Relaxed structures: ScZn2Se3F

In ScZn2Se3F, every Zn atom was replaced by Mg, Ni or Hg. Each began in the structure of ScZn2Se3F, and the atoms and the lattice relaxed within its symmetry.

ScZn2Se3F (P-6m2), unstable to distortion according to a learned potential, relaxed in PBEsol (VASP):
{"group": "P-6m2", "cell": {"a": 3.736, "c": 9.935}, "sites": [["F", "1b", 0, 0, 0.5], ["Sc", "1f", "2/3", "1/3", 0.5], ["Se", "1e", "2/3", "1/3", 0], ["Se", "2h", "1/3", "2/3", 0.3018], ["Zn", "2g", 0, 0, 0.1537]]}

ScNi2Se3F (P-6m2), held on the lattice of ScZn2Se3F, relaxed in PBEsol (VASP):
{"group": "P-6m2", "cell": {"a": 3.736, "c": 9.934}, "sites": [["F", "1b", 0, 0, 0.5], ["Ni", "2g", 0, 0, 0.1363], ["Sc", "1f", "2/3", "1/3", 0.5], ["Se", "1e", "2/3", "1/3", 0], ["Se", "2h", "1/3", "2/3", 0.2714]]}
